Relaxed structures: Y5C

Superlattices of Y5C and Y5B were built with (10-10) interfaces. Each has n planes of C and then n of B, and n was varied. Each stands free: its atoms and lattice relaxed, so the two kinds of layer share one in-plane lattice. The two pure crystals are given unstrained, in the same structure.

Y10BC (P2/m), 1 + 1 superlattice, relaxed in PBEsol (Quantum ESPRESSO):
{"group": "P2/m", "cell": {"a": 6.291, "b": 3.504, "c": 14.997, "beta": 98.32}, "sites": [["B", "1g", 0.5, 0, 0.5], ["C", "1f", 0, 0.5, 0.5], ["Y", "1a", 0, 0, 0], ["Y", "1e", 0.5, 0.5, 0], ["Y", "2m", 0.1914, 0, 0.5912], ["Y", "2m", 0.39, 0, 0.1912], ["Y", "2n", 0.1097, 0.5, 0.8109], ["Y", "2n", 0.2824, 0.5, 0.4024]]}

Y10BC (P21/m), 2 + 2 superlattice, relaxed in PBEsol (Quantum ESPRESSO):
{"group": "P2_1/m", "cell": {"a": 12.533, "b": 3.504, "c": 15.427, "beta": 105.59}, "sites": [["B", "2e", 0.372, 0.75, 0.5002], ["C", "2e", 0.1206, 0.25, 0.5001], ["Y", "2e", 0.0242, 0.25, 0.1888], ["Y", "2e", 0.0704, 0.75, 0.59], ["Y", "2e", 0.1255, 0.25, 0.0006], ["Y", "2e", 0.1717, 0.75, 0.4085], ["Y", "2e", 0.2242, 0.25, 0.8112], ["Y", "2e", 0.2746, 0.75, 0.1906], ["Y", "2e", 0.3127, 0.25, 0.5975], ["Y", "2e", 0.3757, 0.75, 0.0008], ["Y", "2e", 0.4285, 0.25, 0.3993], ["Y", "2e", 0.4731, 0.75, 0.8083]]}
